Relaxed structures: Fm-3m Ni(100) on Fm-3m Ca(100)

5 cells of Ni(100) on 2 of Ca(100), with [031] along [001]; the film is strained by +1.3% and +1.3% in the plane and −1.4% along its normal. The learned potential PET-MAD placed the film on the substrate, for up to three pairs of terminations. DFT then relaxed up to 6 Å on each side of the interface, with the rest of the substrate held and the rest of the film rigid, and the same atoms of each slab alone.

The interface (Ca10Ni35), relaxed in r2SCAN+rVV10:
45
Lattice="3.928 3.928 0 -3.928 3.928 0 0 0 38.4" pbc="T T F"
Ca -0.001 3.919 7.376
Ca -0.001 7.847 7.376
Ca -1.967 5.888 10.06
Ca 1.961 5.888 10.06
Ca 0 0 12.82
Ca 0 3.928 12.82
Ca -1.966 1.975 15.569
Ca -1.957 5.895 15.571
Ca -0.052 0.094 18.503
Ca 0.066 3.865 18.503
Ni 1.208 1.595 20.729
Ni -1.169 2.363 20.731
Ni 1.982 3.944 20.782
Ni -0.383 4.764 20.889
Ni 0.423 7.051 20.887
Ni -0.358 0.818 22.438
Ni 0.397 3.14 22.439
Ni -1.945 3.944 22.469
Ni 1.225 5.492 22.486
Ni -1.187 6.324 22.485
Ni 1.194 1.588 24.181
Ni -1.156 2.371 24.181
Ni 1.983 3.944 24.182
Ni -0.375 4.728 24.175
Ni 0.414 7.087 24.175
Ni -0.374 0.801 25.881
Ni 0.412 3.158 25.881
Ni -1.945 3.944 25.881
Ni 1.198 5.515 25.881
Ni -1.159 6.3 25.881
Ni 1.198 1.587 27.591
Ni -1.159 2.372 27.591
Ni 1.983 3.944 27.591
Ni -0.374 4.729 27.591
Ni 0.412 7.086 27.591
Ni -0.374 0.801 29.301
Ni 0.412 3.158 29.301
Ni -1.945 3.944 29.301
Ni 1.198 5.515 29.301
Ni -1.159 6.3 29.301
Ni 1.198 1.587 31.011
Ni -1.159 2.372 31.011
Ni 1.983 3.944 31.011
Ni -0.374 4.729 31.011
Ni 0.412 7.086 31.011

The strained slab of Fm-3m Ni(100) alone (Ni35), relaxed in r2SCAN+rVV10:
35
Lattice="3.928 3.928 0 -3.928 3.928 0 0 0 24" pbc="T T F"
Ni 1.197 1.587 6.927
Ni -1.159 2.372 6.927
Ni 1.983 3.944 6.927
Ni -0.374 4.729 6.927
Ni 0.412 7.086 6.927
Ni -0.374 0.801 8.568
Ni 0.412 3.158 8.568
Ni -1.945 3.944 8.568
Ni 1.197 5.515 8.568
Ni -1.159 6.3 8.568
Ni 1.197 1.587 10.293
Ni -1.159 2.372 10.293
Ni 1.983 3.944 10.293
Ni -0.374 4.729 10.293
Ni 0.412 7.086 10.293
Ni -0.374 0.801 12
Ni 0.412 3.158 12
Ni -1.945 3.944 12
Ni 1.197 5.515 12
Ni -1.159 6.3 12
Ni 1.197 1.587 13.71
Ni -1.159 2.372 13.71
Ni 1.983 3.944 13.71
Ni -0.374 4.729 13.71
Ni 0.412 7.086 13.71
Ni -0.374 0.801 15.42
Ni 0.412 3.158 15.42
Ni -1.945 3.944 15.42
Ni 1.197 5.515 15.42
Ni -1.159 6.3 15.42
Ni 1.197 1.587 17.13
Ni -1.159 2.372 17.13
Ni 1.983 3.944 17.13
Ni -0.374 4.729 17.13
Ni 0.412 7.086 17.13
